Relaxed structures from a DFT study of an N vacancy near the interface of Si4O5N2 on Si(001)

They can include metastable forms and reference structures, such as a clean host or a free molecule. Learned potentials proposed many of the starting structures, and made any amorphous part.

A periodic cell (H6N21O54Si154, net moment 1 μB), relaxed in r2SCAN:
235
Lattice="11.5491 0 0 0 11.5491 0 -0.5436 -0.5228 28.8671" pbc="T T T"
O 10.824 7.346 0.093
O 3.25 11.329 0.349
O 0.355 11.364 0.307
Si 9.197 3.834 0.517
Si 10.258 11.425 0.489
O 5.062 6.035 0.591
Si 4.892 11.268 0.645
Si 2.09 3.585 0.708
Si 4.501 7.551 0.666
Si 5.043 3.283 0.807
Si 9.413 7.472 0.994
Si 2.207 7.596 1.029
Si 1.794 11.364 1.142
Si 9.513 1.798 1.794
O 5.507 8.073 1.839
Si 5.405 5.228 2.019
Si 9.524 9.591 1.965
Si 5.428 1.478 2.134
Si 1.758 5.546 2.067
Si 9.372 5.514 2.182
Si 1.798 1.832 2.266
Si 5.505 9.666 2.287
Si 1.779 9.432 2.393
Si 7.544 1.724 3.251
Si 11.305 1.86 3.415
Si 7.368 5.586 3.373
Si 11.365 5.56 3.44
Si 7.589 9.648 3.388
Si 3.626 5.572 3.527
Si 11.305 9.459 3.525
Si 3.664 1.723 3.652
Si 3.663 9.57 3.742
Si 7.484 3.651 4.723
Si 7.487 7.591 4.684
Si 7.562 -0.066 4.811
Si 11.336 7.5 4.82
Si 11.341 11.45 4.79
Si 3.687 3.689 4.925
Si 11.358 3.7 4.866
Si 3.689 7.522 4.884
Si 3.629 11.444 5.064
Si 9.391 7.527 6.135
Si 9.459 -0.107 6.193
Si 1.736 3.679 6.241
Si 5.641 3.67 6.214
Si 9.4 3.698 6.165
Si 1.727 7.534 6.191
Si 5.642 7.552 6.18
Si 5.652 11.421 6.226
Si 1.655 11.433 6.26
Si 5.66 5.624 7.55
Si 9.425 5.627 7.54
Si 1.717 9.473 7.542
Si 9.447 9.475 7.508
Si 1.735 1.777 7.619
Si 5.637 1.763 7.594
Si 9.459 1.79 7.572
Si 1.753 5.627 7.579
Si 5.632 9.475 7.553
Si 3.698 1.746 8.928
Si 7.55 1.753 8.946
Si 3.715 5.628 8.914
Si 7.547 5.627 8.948
Si 11.368 5.629 8.924
Si 3.668 9.49 8.875
Si 7.554 9.485 8.913
Si 11.367 9.48 8.904
Si 11.377 1.774 8.96
Si -0.144 -0.168 10.313
Si 3.7 -0.176 10.296
Si 7.557 -0.166 10.323
Si -0.143 3.694 10.29
Si 3.719 3.675 10.262
Si 7.553 3.678 10.272
Si -0.143 7.581 10.273
Si 3.695 7.588 10.258
Si 7.565 7.577 10.28
Si 9.474 3.639 11.609
Si 1.807 3.655 11.633
Si 5.64 3.684 11.629
Si 9.499 7.597 11.628
Si 5.626 7.653 11.613
Si 1.8 -0.183 11.691
Si 5.616 -0.167 11.68
Si 9.492 -0.164 11.685
Si 1.785 7.551 11.656
Si 9.528 5.603 12.838
Si 5.601 5.69 12.853
Si 5.633 1.764 13.023
Si 9.501 1.759 13.047
Si 1.806 5.58 12.967
Si 1.801 1.75 13.054
Si 1.855 9.448 13.087
Si 5.683 9.507 13.124
Si 9.501 9.481 13.075
Si 7.58 5.767 14.058
Si -0.168 5.418 14.244
Si 3.759 5.67 14.304
Si -0.127 1.696 14.433
Si 7.56 1.744 14.39
Si 3.739 1.81 14.424
Si -0.103 9.392 14.403
Si 3.779 9.452 14.528
Si 7.633 9.596 14.538
Si 7.44 3.87 15.335
Si -0.075 7.331 15.534
Si 7.641 7.515 15.632
Si 3.703 3.802 15.735
Si -0.108 -0.255 15.797
Si 3.826 -0.098 15.804
Si -0.19 3.596 15.833
Si 3.819 7.466 15.872
Si 7.725 -0.01 16.038
Si 9.177 3.848 16.821
Si 5.708 4.435 16.82
Si 1.762 6.87 16.896
Si 9.592 7.013 16.864
Si 1.832 0.168 16.994
H 1.794 1.666 17.003
Si 1.791 4.353 17.035
Si 5.866 6.789 16.96
Si 5.699 -0.021 17.277
Si 9.776 -0.052 17.473
N 9.443 5.373 17.572
O 8.399 2.728 17.81
O 1.417 7.869 18.168
O 5.525 10.12 18.158
N 5.769 1.333 18.432
O 6.135 3.946 18.368
O 10.344 1.106 18.525
O 2.079 3.666 18.508
O 6.396 6.966 18.51
N 9.872 7.608 18.478
O 9.57 10.218 18.456
Si 6.996 2.591 18.633
Si 9.801 6.015 19.113
Si 1.954 -0.063 19.321
O 3.554 8.681 19.377
Si 9.476 8.935 19.437
Si 4.557 9.946 19.468
N 3.674 -0.116 19.551
Si 1.961 8.406 19.586
Si 4.66 1.286 19.789
O -0.356 5.506 19.78
N 1.153 1.462 19.931
Si 7.199 7.094 19.915
Si 10.973 1.299 20.028
Si 2.063 2.984 19.982
N 7.886 8.685 20.025
N 1.312 9.981 20.016
O 7.478 2.316 20.145
N 8.549 5.989 20.26
N 3.603 2.471 20.544
O 1.674 7.12 20.592
O 7.656 -0.315 20.838
O 10.491 8.989 20.754
O 5.485 9.706 20.766
O 10.717 -0.044 20.879
O 10.247 2.461 20.904
O 1.569 4.254 20.937
Si 0.82 5.727 20.893
H 6.145 6.923 20.912
Si 7.079 9.742 21.076
Si 0.017 10.16 21.145
Si 7.132 1.168 21.263
N 5.455 1.109 21.366
Si 8.944 5.699 21.922
H 2.988 0.439 22.044
Si 3.943 1.552 22.06
O 8.725 4.127 22.223
Si 9.344 2.646 22.266
O 8.085 1.632 22.478
O 7.306 9.231 22.609
O 0.643 10.316 22.63
O 7.771 6.545 22.663
O 5.465 7.532 23.377
Si 7.068 7.815 23.362
O 3.918 2.011 23.625
O 10.244 2.445 23.578
H 1.353 5.39 23.581
Si 10.68 6.195 23.581
O 10.556 7.821 23.863
Si 0.99 10.825 24.148
N 0.597 5.499 24.246
O 2.481 -0.111 24.384
H 6.908 4.39 24.366
O 3.079 8.091 24.365
O -0.004 0.46 24.58
O 9.529 5.575 24.586
Si 4.568 7.559 24.719
Si 3.523 1.03 24.906
Si 10.494 1.619 24.938
N 7.672 7.756 24.964
N 0.753 9.418 25.09
N 6.958 4.951 25.204
Si 10.748 8.728 25.211
O 4.863 0.29 25.423
O 4.473 6.066 25.386
Si 8.214 6.096 25.366
O 9.667 9.908 25.388
O 9.176 0.922 25.586
Si 2.047 8.449 25.585
N 5.241 8.673 25.843
Si 1.14 5.514 25.906
O -0.465 2.673 25.997
O 2.94 1.938 26.111
Si 6.928 8.86 26.076
N 7.19 10.577 26.055
Si 5.585 5.173 26.193
O 1.702 7.004 26.23
Si 8.831 11.022 26.229
O 2.286 4.426 26.32
O 10.731 7.81 26.537
Si 5.855 -0.048 26.674
O 2.796 9.35 26.695
N 4.948 3.699 26.799
Si 3.253 3.295 26.982
N -0.174 5.203 26.971
N 8.689 6.151 26.992
Si 4.313 9.144 27.192
O 6.408 1.342 27.311
Si 11.022 3.563 27.335
O 6.14 6.069 27.441
Si 10.303 6.483 27.367
O 7.31 8.406 27.596
O 9.193 10.999 27.818
Si 5.935 2.78 27.938
N 4.988 10.58 27.881
Si 7.474 6.818 27.996
O 9.625 3.468 28.102
O 4.282 7.938 28.253
O 0.495 2.869 28.363
H 1.127 7.288 28.542
O 7.231 3.499 28.592
N 3.036 3 28.704

A periodic cell (H6N21O54Si154, charge +1), relaxed in r2SCAN:
235
Lattice="11.5491 0 0 0 11.5491 0 -0.5436 -0.5228 28.8671" pbc="T T T"
O 10.908 7.292 0.123
O 0.415 11.323 0.286
O 3.309 11.293 0.312
Si 10.319 11.372 0.463
Si 2.199 3.535 0.649
Si 9.297 3.815 0.561
O 5.138 6.022 0.571
Si 4.548 7.529 0.643
Si 4.95 11.242 0.624
Si 5.198 3.278 0.818
Si 9.478 7.42 1.005
Si 2.257 7.574 1.033
Si 1.856 11.33 1.119
Si 9.563 1.754 1.78
O 5.561 8.07 1.801
Si 5.471 5.237 2.019
Si 1.788 5.503 2.021
Si 9.559 9.558 1.952
Si 5.486 1.452 2.127
Si 1.844 1.808 2.228
Si 9.386 5.488 2.224
Si 5.542 9.652 2.278
Si 1.821 9.413 2.392
Si 7.588 1.707 3.249
Si 11.351 1.841 3.395
Si 11.405 5.54 3.431
Si 7.391 5.599 3.405
Si 7.622 9.64 3.384
Si 3.652 5.55 3.497
Si 11.338 9.444 3.516
Si 3.701 1.715 3.628
Si 3.7 9.556 3.739
Si 7.499 3.642 4.723
Si 7.502 7.601 4.701
Si 7.586 -0.074 4.812
Si 11.355 7.486 4.811
Si 11.361 11.44 4.781
Si 3.702 3.679 4.911
Si 11.376 3.683 4.854
Si 3.701 7.502 4.871
Si 3.648 11.439 5.051
Si 9.408 7.528 6.137
Si 9.477 -0.108 6.193
Si 1.747 3.676 6.231
Si 5.648 3.668 6.211
Si 9.413 3.696 6.159
Si 1.737 7.53 6.184
Si 5.644 7.551 6.182
Si 1.67 11.431 6.25
Si 5.663 11.424 6.221
Si 9.42 5.626 7.54
Si 1.71 9.473 7.534
Si 9.445 9.477 7.511
Si 1.727 1.778 7.612
Si 5.63 1.767 7.594
Si 9.453 1.793 7.572
Si 1.745 5.625 7.574
Si 5.652 5.624 7.55
Si 5.62 9.479 7.551
Si 3.682 1.758 8.922
Si 7.538 1.766 8.949
Si 3.7 5.636 8.912
Si 11.356 5.636 8.925
Si 3.651 9.5 8.871
Si 7.539 9.493 8.913
Si 11.359 9.49 8.905
Si 11.366 1.785 8.959
Si 7.535 5.634 8.951
Si -0.173 -0.154 10.314
Si 3.663 -0.162 10.287
Si 7.525 -0.153 10.324
Si -0.172 3.704 10.296
Si 3.686 3.685 10.262
Si 7.524 3.691 10.282
Si -0.172 7.593 10.275
Si 3.663 7.601 10.253
Si 7.533 7.587 10.285
Si 1.773 3.673 11.64
Si 5.597 3.7 11.634
Si 9.441 3.66 11.623
Si 9.465 7.619 11.633
Si 5.582 7.67 11.615
Si 1.766 -0.157 11.69
Si 5.567 -0.147 11.669
Si 9.458 -0.142 11.687
Si 1.752 7.571 11.657
Si 9.484 5.63 12.852
Si 5.534 5.708 12.859
Si 5.565 1.776 13.023
Si 1.757 5.602 12.971
Si 1.75 1.772 13.064
Si 9.444 1.777 13.059
Si 1.808 9.476 13.082
Si 5.617 9.536 13.118
Si 9.451 9.509 13.081
Si 7.516 5.792 14.049
Si -0.211 5.461 14.264
Si 3.691 5.691 14.328
Si -0.182 1.73 14.442
Si 3.677 1.836 14.446
Si 7.482 1.752 14.389
Si -0.147 9.437 14.402
Si 3.714 9.482 14.536
Si 7.558 9.643 14.524
Si 7.333 3.885 15.306
Si -0.119 7.389 15.548
Si 7.529 7.565 15.6
Si -0.18 -0.217 15.808
Si 3.742 -0.075 15.828
Si -0.263 3.631 15.845
Si 3.613 3.825 15.772
Si 3.732 7.502 15.888
Si 7.617 0.012 16.063
Si 9.073 3.876 16.768
Si 5.624 4.478 16.816
Si 9.487 7.101 16.782
Si 1.69 6.892 16.946
Si 1.749 0.216 17.025
Si 5.778 6.83 16.962
H 1.734 1.717 17.051
Si 1.698 4.394 17.081
Si 5.582 -0.002 17.33
Si 9.678 -0.013 17.46
N 9.304 5.442 17.453
O 8.305 2.786 17.808
O 5.37 10.155 18.246
O 1.376 7.793 18.303
O 6.045 3.999 18.371
N 9.744 7.666 18.433
O 10.25 1.148 18.513
N 5.647 1.386 18.456
O 6.281 7.018 18.53
O 9.472 10.276 18.475
Si 6.898 2.641 18.625
O 1.933 3.8 18.614
Si 9.668 6.052 18.974
Si 1.846 -0.006 19.355
Si 9.37 8.981 19.426
N 3.556 -0.055 19.64
O 11.064 5.504 19.609
O 3.422 8.713 19.601
Si 4.432 9.995 19.582
Si 1.818 8.428 19.708
Si 4.533 1.374 19.816
Si 7.11 7.139 19.91
Si 10.862 1.347 20.014
N 1.036 1.529 19.964
N 7.789 8.729 20.049
N 1.178 10.03 20.044
O 7.391 2.384 20.139
Si 1.903 3.079 20.066
N 8.468 5.985 20.172
N 3.462 2.571 20.608
Si 0.494 5.774 20.848
O 1.351 7.174 20.776
O 10.368 9.04 20.769
O 7.566 -0.234 20.884
O 10.588 0.021 20.893
O 10.142 2.526 20.873
O 5.409 9.767 20.853
O 1.295 4.359 21.048
H 6.135 6.902 20.975
Si 7.012 9.812 21.113
Si -0.115 10.227 21.16
Si 7.035 1.261 21.273
N 5.355 1.213 21.372
Si 8.989 5.724 21.757
H 2.878 0.537 22.087
Si 3.855 1.63 22.101
O 10.77 6.087 22.099
Si 9.317 2.679 22.277
O 8.848 4.234 22.287
O 7.978 1.779 22.485
O 8.143 6.779 22.597
O 7.308 9.317 22.646
O 0.512 10.369 22.653
O 5.642 7.428 23.367
Si 7.209 7.868 23.355
O 10.251 2.353 23.537
O 3.919 2.025 23.679
H 1.648 5.801 23.705
Si 10.957 6.495 23.887
Si 1.017 10.82 24.155
H 7.088 4.352 24.312
N 0.85 5.661 24.321
O 3.205 7.989 24.332
O 2.526 -0.145 24.373
O 9.681 5.68 24.459
O 0.087 0.471 24.69
Si 4.704 7.468 24.695
Si 3.574 0.988 24.93
Si 10.51 1.593 24.941
N 7.814 7.749 24.95
N 0.854 9.324 24.996
N 7.126 4.925 25.143
Si 10.86 8.611 25.19
O 4.614 5.966 25.331
Si 8.356 6.092 25.336
O 9.785 9.82 25.329
O 4.928 0.24 25.409
O 9.211 0.835 25.54
Si 2.192 8.434 25.55
N 5.344 8.586 25.829
O 10.968 2.726 25.981
Si 1.359 5.548 26.003
N 7.271 10.509 26.026
Si 5.736 5.093 26.149
Si 7.018 8.804 26.08
O 3.021 1.888 26.155
Si 8.919 10.929 26.19
O 2.464 4.417 26.344
O 1.916 7.035 26.333
O 10.887 7.791 26.588
O 2.927 9.415 26.589
Si 5.939 -0.102 26.652
N 5.097 3.626 26.767
Si 3.396 3.247 27
N -0.012 5.201 26.973
N 8.84 6.117 26.952
Si 4.403 9.108 27.163
O 6.505 1.272 27.298
Si -0.396 3.56 27.344
O 6.275 6.002 27.391
Si 10.438 6.45 27.404
O 7.417 8.339 27.586
O 9.289 10.911 27.77
Si 6.083 2.725 27.923
N 5.086 10.526 27.867
Si 7.599 6.75 27.974
O 0.732 2.791 28.187
O 4.298 7.892 28.2
O 9.898 3.586 28.325
O 7.439 3.431 28.452
H 1.177 7.309 28.555
N 3.192 2.98 28.718

A periodic cell (H6N21O54Si154, charge +1), relaxed in r2SCAN:
235
Lattice="11.5491 0 0 0 11.5491 0 -0.5436 -0.5228 28.8671" pbc="T T T"
O 10.84 7.267 0.181
O 0.375 11.343 0.308
O 3.27 11.312 0.352
Si 9.224 3.824 0.545
Si 10.279 11.396 0.478
O 5.057 6.027 0.587
Si 2.118 3.555 0.695
Si 4.494 7.544 0.665
Si 4.911 11.257 0.653
Si 5.086 3.27 0.82
Si 9.411 7.442 1.044
Si 2.206 7.589 1.056
Si 1.813 11.346 1.145
Si 9.528 1.774 1.791
O 5.519 8.067 1.824
Si 5.409 5.228 2.018
Si 9.533 9.579 1.973
Si 5.446 1.464 2.147
Si 1.755 5.524 2.057
Si 9.355 5.487 2.224
Si 1.808 1.817 2.264
Si 5.517 9.654 2.289
Si 1.788 9.427 2.414
Si 7.559 1.714 3.255
Si 11.315 1.848 3.414
Si 11.368 5.549 3.445
Si 7.353 5.583 3.395
Si 7.596 9.643 3.393
Si 3.623 5.561 3.521
Si 11.31 9.455 3.536
Si 3.672 1.717 3.653
Si 3.677 9.563 3.75
Si 7.481 3.642 4.728
Si 7.486 7.591 4.693
Si 7.568 -0.071 4.817
Si 11.338 7.493 4.823
Si 11.343 11.447 4.796
Si 3.688 3.684 4.923
Si 11.36 3.691 4.865
Si 3.69 7.512 4.883
Si 3.635 11.439 5.067
Si 9.392 7.527 6.139
Si 9.462 -0.108 6.199
Si 1.737 3.678 6.237
Si 5.639 3.667 6.215
Si 9.401 3.698 6.163
Si 1.728 7.533 6.19
Si 5.64 7.552 6.184
Si 5.655 11.422 6.227
Si 1.659 11.432 6.259
Si 5.659 5.623 7.548
Si 9.423 5.626 7.54
Si 1.714 9.473 7.54
Si 9.444 9.475 7.515
Si 1.733 1.779 7.614
Si 5.632 1.766 7.592
Si 9.457 1.794 7.57
Si 1.752 5.626 7.575
Si 5.628 9.478 7.554
Si 3.693 1.754 8.922
Si 7.545 1.764 8.938
Si 3.712 5.632 8.908
Si 7.544 5.631 8.946
Si 11.366 5.633 8.919
Si 3.663 9.497 8.872
Si 7.546 9.492 8.92
Si 11.366 9.486 8.905
Si 11.375 1.783 8.953
Si 3.689 7.594 10.249
Si -0.149 -0.154 10.307
Si 3.69 -0.164 10.286
Si 7.546 -0.144 10.318
Si -0.147 3.701 10.285
Si 3.714 3.682 10.256
Si 7.545 3.683 10.268
Si -0.148 7.585 10.269
Si 7.554 7.579 10.281
Si 9.467 3.65 11.6
Si 1.803 3.665 11.626
Si 5.631 3.691 11.625
Si 1.782 7.56 11.648
Si 9.493 7.61 11.621
Si 5.61 7.656 11.613
Si 1.795 -0.161 11.682
Si 5.599 -0.142 11.669
Si 9.484 -0.136 11.673
Si 9.508 5.612 12.826
Si 5.584 5.69 12.857
Si 5.608 1.782 13.029
Si 9.494 1.782 13.048
Si 1.801 5.588 12.959
Si 9.484 9.51 13.049
Si 1.796 1.77 13.055
Si 1.85 9.466 13.064
Si 5.678 9.53 13.097
Si 7.566 5.784 14.054
Si -0.18 5.438 14.221
Si 3.74 5.662 14.319
Si -0.125 1.726 14.436
Si 7.544 1.752 14.377
Si -0.117 9.441 14.36
Si 3.715 1.839 14.451
Si 3.778 9.484 14.492
Si 7.62 9.621 14.512
Si 7.402 3.877 15.31
Si -0.127 7.38 15.465
Si 7.621 7.55 15.612
Si -0.108 -0.23 15.787
Si 3.829 -0.089 15.8
Si -0.218 3.633 15.837
Si 3.68 3.817 15.82
Si 3.842 7.503 15.82
Si 7.723 0 16.02
Si 9.138 3.872 16.786
Si 5.71 4.465 16.838
Si 1.748 7.011 16.764
Si 9.569 7.053 16.834
Si 1.837 0.177 16.988
Si 1.729 4.53 17.013
Si 5.861 6.82 16.953
H 1.83 1.684 17.093
Si 5.707 -0.015 17.263
Si 9.77 -0.054 17.449
N 9.376 5.41 17.512
O 8.398 2.748 17.795
O 1.425 8.047 18.021
O 5.546 10.126 18.15
N 5.772 1.342 18.422
O 6.14 3.963 18.379
O 9.581 10.219 18.442
O 10.34 1.11 18.499
O 6.377 7.014 18.504
N 9.893 7.609 18.463
Si 7.001 2.603 18.623
O 1.857 4.239 18.815
Si 9.76 6.007 19.056
Si 1.982 -0.115 19.299
O 3.601 8.65 19.358
Si 9.491 8.937 19.427
Si 2.006 8.368 19.482
Si 4.592 9.934 19.462
N 3.693 -0.13 19.553
O 11.147 5.387 19.659
Si 4.681 1.275 19.781
N 1.165 1.469 19.87
Si 7.193 7.117 19.903
Si 10.968 1.295 19.993
Si 1.149 5.355 20.019
N 7.904 8.699 20.028
N 1.363 9.919 20.031
O 7.496 2.316 20.126
Si 2.045 2.926 20.121
N 8.529 5.989 20.219
O 1.775 6.848 20.225
N 3.621 2.477 20.532
O 10.506 8.996 20.738
O 10.789 -0.052 20.842
O 5.514 9.72 20.765
O 7.69 -0.3 20.904
O 10.263 2.449 20.879
H 6.148 6.942 20.908
O 1.474 4.155 21.096
Si 7.107 9.749 21.1
Si 0.05 10.136 21.138
Si 7.163 1.198 21.275
N 5.477 1.124 21.354
Si 8.959 5.766 21.869
H 2.997 0.438 22.016
Si 3.977 1.528 22.077
O 8.914 4.205 22.235
Si 9.408 2.682 22.269
O 10.42 6.395 22.316
O 8.091 1.736 22.476
O 7.783 6.544 22.648
O 7.316 9.213 22.623
O 0.634 10.286 22.636
O 5.471 7.507 23.386
Si 7.07 7.793 23.373
O 3.939 1.968 23.635
O 10.309 2.373 23.553
H 1.414 5.711 23.652
Si 10.765 6.526 23.935
Si 1 10.769 24.17
O 2.499 -0.159 24.378
H 6.976 4.357 24.401
N 0.684 5.699 24.356
O 3.089 8.021 24.394
O 0.039 0.417 24.634
O 9.554 5.651 24.59
Si 4.59 7.516 24.742
Si 3.535 0.983 24.924
Si 10.517 1.577 24.943
N 7.681 7.734 24.973
N 0.761 9.319 25.054
N 7.014 4.918 25.239
Si 10.762 8.583 25.249
O 4.884 0.255 25.432
O 4.521 6.017 25.391
Si 8.236 6.093 25.413
O 9.697 9.811 25.378
O 9.199 0.848 25.548
Si 2.083 8.427 25.625
N 5.252 8.642 25.857
O 11.034 2.674 25.995
Si 1.234 5.554 26.004
N 7.214 10.541 26.05
O 2.958 1.913 26.113
Si 6.935 8.833 26.094
Si 5.628 5.134 26.216
Si 8.869 10.95 26.21
O 2.339 4.411 26.348
O 1.822 7.02 26.391
Si 5.889 -0.074 26.68
O 10.811 7.832 26.698
O 2.825 9.415 26.661
N 4.988 3.659 26.807
Si 3.293 3.261 26.999
N -0.121 5.201 27.004
N 8.733 6.161 27.027
Si 4.322 9.146 27.197
O 6.447 1.313 27.311
Si -0.486 3.553 27.344
Si 10.347 6.464 27.45
O 6.175 6.044 27.456
O 7.318 8.385 27.613
O 9.232 10.953 27.798
Si 5.979 2.747 27.947
N 5.019 10.565 27.891
Si 7.498 6.804 28.03
O 9.707 3.509 28.183
O 4.249 7.932 28.244
O 0.571 2.82 28.305
O 7.288 3.472 28.565
H 1.107 7.317 28.587
N 3.08 2.969 28.717

A periodic cell (H6N21O54Si154, charge +1), relaxed in r2SCAN:
235
Lattice="11.5491 0 0 0 11.5491 0 -0.5436 -0.5228 28.8671" pbc="T T T"
O 10.83 7.265 0.182
O 0.369 11.355 0.317
O 3.264 11.323 0.365
Si 9.211 3.833 0.543
Si 10.273 11.409 0.48
O 5.05 6.035 0.599
Si 2.107 3.571 0.713
Si 4.488 7.552 0.677
Si 4.905 11.264 0.664
Si 5.069 3.279 0.826
Si 9.403 7.45 1.044
Si 2.198 7.6 1.062
Si 1.806 11.358 1.153
Si 9.521 1.786 1.794
O 5.505 8.073 1.844
Si 5.401 5.234 2.027
Si 9.527 9.588 1.972
Si 1.749 5.539 2.071
Si 5.438 1.474 2.154
Si 9.349 5.496 2.225
Si 1.804 1.828 2.275
Si 5.508 9.662 2.3
Si 1.783 9.438 2.421
Si 7.552 1.726 3.258
Si 11.308 1.862 3.416
Si 7.348 5.591 3.398
Si 11.359 5.562 3.45
Si 7.593 9.652 3.396
Si 3.618 5.573 3.531
Si 11.303 9.467 3.537
Si 3.668 1.726 3.662
Si 3.669 9.575 3.76
Si 7.477 3.652 4.731
Si 7.482 7.602 4.696
Si 7.563 -0.06 4.817
Si 11.332 7.507 4.825
Si 11.339 11.46 4.796
Si 3.684 3.695 4.929
Si 11.355 3.703 4.869
Si 3.686 7.524 4.891
Si 3.632 11.45 5.078
Si 9.388 7.542 6.141
Si 9.458 -0.092 6.197
Si 1.731 3.691 6.24
Si 5.635 3.678 6.218
Si 9.396 3.711 6.164
Si 1.722 7.546 6.193
Si 5.637 7.564 6.188
Si 5.654 11.433 6.234
Si 1.651 -0.104 6.263
Si 5.655 5.633 7.55
Si 9.422 5.639 7.539
Si 1.71 9.486 7.542
Si 9.443 9.494 7.51
Si 1.729 1.793 7.616
Si 5.631 1.778 7.597
Si 9.455 1.807 7.571
Si 1.748 5.639 7.576
Si 5.629 9.488 7.562
Si 3.689 1.77 8.922
Si 7.545 1.779 8.941
Si 3.709 5.645 8.909
Si 7.543 5.641 8.943
Si 11.364 5.647 8.921
Si 3.658 9.512 8.873
Si 7.553 9.508 8.921
Si 11.36 9.504 8.904
Si 11.371 1.8 8.954
Si 3.69 7.607 10.247
Si -0.153 -0.138 10.306
Si 3.682 -0.148 10.286
Si 7.545 -0.131 10.322
Si -0.147 3.717 10.288
Si 3.712 3.695 10.258
Si 7.552 3.698 10.271
Si -0.153 7.602 10.265
Si 7.568 7.589 10.272
Si 1.802 3.676 11.63
Si 5.635 3.712 11.618
Si 9.472 3.656 11.609
Si 1.776 7.58 11.638
Si 9.496 7.597 11.628
Si 5.626 7.688 11.59
Si 1.787 -0.133 11.685
Si 5.588 -0.107 11.667
Si 9.485 -0.123 11.675
Si 5.615 5.725 12.823
Si 1.798 5.611 12.947
Si 9.537 5.604 12.858
Si 5.595 1.815 13.035
Si 9.466 9.506 13.034
Si 1.78 1.789 13.074
Si 9.493 1.788 13.056
Si 1.846 9.486 13.054
Si 5.693 9.557 13.08
Si 7.576 5.791 14.056
Si 3.762 5.735 14.249
Si -0.141 5.372 14.264
Si -0.13 9.437 14.335
Si 7.535 1.766 14.374
Si -0.142 1.708 14.463
Si 3.7 1.904 14.464
Si 3.784 9.573 14.47
Si 7.618 9.662 14.515
Si 7.402 3.883 15.313
Si -0.181 7.348 15.441
Si 7.62 7.581 15.587
Si -0.123 -0.278 15.792
Si 3.829 -0.022 15.818
Si 3.676 3.958 15.755
Si 3.95 7.551 15.763
Si -0.196 3.587 15.918
Si 7.73 0.036 16.033
Si 1.797 7.471 16.59
Si 9.132 3.87 16.797
Si 5.707 4.471 16.838
Si 9.529 7.071 16.842
H 1.641 1.602 16.907
Si 1.812 0.125 16.984
Si 5.908 6.821 16.963
Si 5.717 0.016 17.279
Si 1.793 4.236 17.274
Si 9.782 -0.039 17.478
N 9.31 5.433 17.49
O 8.395 2.762 17.82
O 1.472 8.445 17.839
O 5.567 10.132 18.122
O 2.499 3.143 18.32
O 6.126 3.963 18.375
O 9.562 10.228 18.449
O 10.373 1.111 18.525
N 5.803 1.336 18.464
O 6.371 7.05 18.512
N 9.868 7.621 18.456
Si 7.001 2.615 18.656
Si 9.7 6.013 19.047
Si 1.994 -0.078 19.316
O 3.6 8.685 19.312
Si 1.987 8.511 19.388
Si 9.488 8.948 19.438
Si 4.609 9.949 19.437
N 3.716 -0.125 19.537
Si 1.124 5.513 19.473
O 11.069 5.395 19.637
Si 4.725 1.25 19.843
N 1.193 1.405 19.94
Si 2.203 2.829 19.899
Si 7.17 7.139 19.926
Si 11.008 1.291 20.033
O 1.629 7.011 19.964
N 7.909 8.703 20.047
N 1.357 9.986 20.034
O 7.492 2.345 20.165
N 8.482 5.993 20.218
O 1.647 4.283 20.429
N 3.662 2.395 20.642
O 10.524 9.001 20.726
O 5.528 9.721 20.739
O 7.732 -0.3 20.896
O 10.748 -0.048 20.883
O 10.304 2.466 20.896
H 6.108 6.979 20.914
Si 7.114 9.765 21.104
Si 0.045 10.157 21.149
Si 7.199 1.191 21.299
N 5.527 1.057 21.412
Si 8.937 5.775 21.867
H 3.102 0.3 22.084
Si 4.006 1.454 22.123
O 8.912 4.213 22.229
Si 9.437 2.699 22.275
O 10.377 6.431 22.323
O 8.142 1.724 22.488
O 7.75 6.542 22.649
O 7.301 9.223 22.63
O 0.638 10.275 22.647
O 5.452 7.522 23.394
Si 7.052 7.8 23.375
O 10.324 2.418 23.578
O 3.928 1.944 23.667
H 1.404 5.776 23.657
Si 10.742 6.54 23.933
Si 0.987 10.765 24.18
O 2.48 -0.17 24.423
H 6.951 4.371 24.4
N 0.667 5.716 24.353
O 3.073 8.033 24.41
O 0.017 0.414 24.622
O 9.54 5.656 24.597
Si 4.574 7.528 24.751
Si 10.515 1.586 24.947
Si 3.519 0.974 24.953
N 7.667 7.74 24.975
N 0.744 9.322 25.073
N 6.997 4.923 25.244
Si 10.745 8.587 25.256
O 4.506 6.028 25.401
Si 8.22 6.097 25.415
O 9.682 9.817 25.388
O 4.868 0.247 25.462
O 9.191 0.861 25.551
Si 2.067 8.432 25.642
N 5.241 8.651 25.867
O 11.051 2.656 26.018
Si 1.215 5.558 26
O 2.945 1.909 26.141
Si 6.926 8.842 26.097
N 7.207 10.55 26.062
Si 5.612 5.143 26.221
Si 8.86 10.963 26.213
O 2.319 4.412 26.349
O 1.807 7.019 26.401
Si 5.883 -0.07 26.698
O 10.794 7.835 26.705
O 2.812 9.411 26.686
N 4.972 3.667 26.816
Si 3.276 3.269 27.006
N -0.138 5.201 27.003
N 8.716 6.163 27.031
Si 4.315 9.151 27.208
O 6.437 1.32 27.328
Si -0.499 3.554 27.352
Si 10.332 6.464 27.449
O 6.16 6.049 27.465
O 7.31 8.391 27.617
O 9.226 10.97 27.802
N 5.015 10.567 27.909
Si 5.962 2.757 27.954
Si 7.485 6.81 28.031
O 9.678 3.506 28.167
O 0.541 2.837 28.344
O 4.252 7.94 28.261
O 7.264 3.485 28.584
H 1.095 7.325 28.594
N 3.063 2.986 28.728
